Relaxed crystal structures

Pb2MgTeO6 (Fm-3m), relaxed in r2SCANh:
{"group": "Fm-3m", "cell": {"a": 7.96}, "sites": [["Pb", "8c", 0.25, 0.25, 0.25], ["Mg", "4b", 0.5, 0.5, 0.5], ["Te", "4a", 0, 0, 0], ["O", "24e", 0.2402, 0, 0]]}

ThTeO4 (P2/c), relaxed in r2SCANh:
{"group": "P2/c", "cell": {"a": 5.451, "b": 5.58, "c": 5.716, "beta": 97.56}, "sites": [["Th", "2e", 0, 0.7432, 0.25], ["Te", "2f", 0.5, 0.2848, 0.25], ["O", "4g", 0.2296, 0.4347, 0.474], ["O", "4g", 0.2592, 0.062, 0.0892]]}

ThTeO4 (P21/m), relaxed in r2SCANh:
{"group": "P2_1/m", "cell": {"a": 4.317, "b": 7.44, "c": 7.087, "beta": 85.77}, "sites": [["Th", "2e", 0.0262, 0.25, 0.1341], ["Te", "2e", 0.7679, 0.25, 0.692], ["O", "2e", 0.5289, 0.25, 0.0789], ["O", "2e", 0.0077, 0.25, 0.4644], ["O", "4f", -0.0171, 0.0724, 0.8166]]}

Bi2O2(TeO3) (Cm), relaxed in r2SCANh:
{"group": "Cm", "cell": {"a": 5.761, "b": 5.696, "c": 8.178, "beta": 104.02}, "sites": [["Te", "2a", 0, 0, 0], ["Bi", "2a", 0.2974, 0, 0.6668], ["Bi", "2a", 0.6575, 0, 0.3583], ["O", "4b", 0.0756, 0.2324, 0.861], ["O", "4b", 1.0115, 0.2571, 0.5021], ["O", "2a", 0.288, 0, 0.1691]]}

YBiO2(TeO3) (Cm), relaxed in r2SCANh:
{"group": "Cm", "cell": {"a": 5.565, "b": 5.499, "c": 8.152, "beta": 102.47}, "sites": [["Te", "2a", 0, 0, 0], ["Y", "2a", 0.3054, 0, 0.6768], ["Bi", "2a", 0.6912, 0, 0.3721], ["O", "4b", 0.0759, 0.2354, 0.8523], ["O", "4b", 0.0146, 0.2542, 0.5127], ["O", "2a", 0.2995, 0, 0.1577]]}

PbThO2(TeO3) (Cm), relaxed in r2SCANh:
{"group": "Cm", "cell": {"a": 5.76, "b": 5.667, "c": 8.393, "beta": 101.7}, "sites": [["Te", "2a", 0, 0, 0], ["Th", "2a", 0.2998, 0, 0.6669], ["Pb", "2a", 0.6948, 0, 0.3603], ["O", "4b", 0.0668, 0.2311, 0.8522], ["O", "4b", 0.0187, 0.2551, 0.5219], ["O", "2a", 0.2866, 0, 0.1445]]}
